Relaxed surfaces of Hf5Ge2Sb2 (Cmce)

Miller indices refer to the conventional cell with roughly a = 14.2 Å, b = 7.3 Å, c = 7.3 Å. A slab's termination, or an adsorbate's site, needn't be the most stable one. Unless it was free, the lattice is the bulk crystal's, which may come from another functional.

A (100) slab with H added as an adsorbate (Ge8HHf20Sb8), relaxed in r2SCAN with the first 24 atoms held:
37
Lattice="7.2374 0 0 0 7.289 0 0 0 27.8409" pbc="T T F"
Sb 3.619 0 6.139
Sb 0 3.645 6.139
Hf 1.25 1.255 7.381
Hf 4.869 2.389 7.381
Hf 2.368 4.9 7.381
Hf 5.987 6.034 7.381
Ge 6.29 0.963 9.122
Ge 2.671 2.681 9.122
Ge 4.566 4.608 9.122
Ge 0.948 6.326 9.122
Hf 3.619 0 9.169
Hf 0 3.645 9.169
Hf 1.192 1.179 10.918
Hf 4.81 2.465 10.918
Hf 2.427 4.824 10.918
Hf 6.046 6.11 10.918
Sb 3.619 0 12.062
Sb 0 3.645 12.062
Sb 0 0 13.279
Sb 3.619 3.645 13.279
Hf 2.427 1.179 14.422
Hf 6.046 2.465 14.422
Hf 1.192 4.824 14.422
Hf 4.81 6.11 14.422
Hf 0 0 16.173
Ge 4.578 0.974 16.197
Ge 0.958 2.671 16.235
Hf 3.619 3.645 16.176
Ge 6.279 4.617 16.234
Ge 2.659 6.315 16.197
Hf 2.437 1.184 18.014
Hf 5.995 2.411 17.967
Hf 1.242 4.878 17.966
Hf 4.801 6.105 18.013
H 3.618 7.287 19.036
Sb 0 -0.001 19.189
Sb 3.618 3.644 19.202
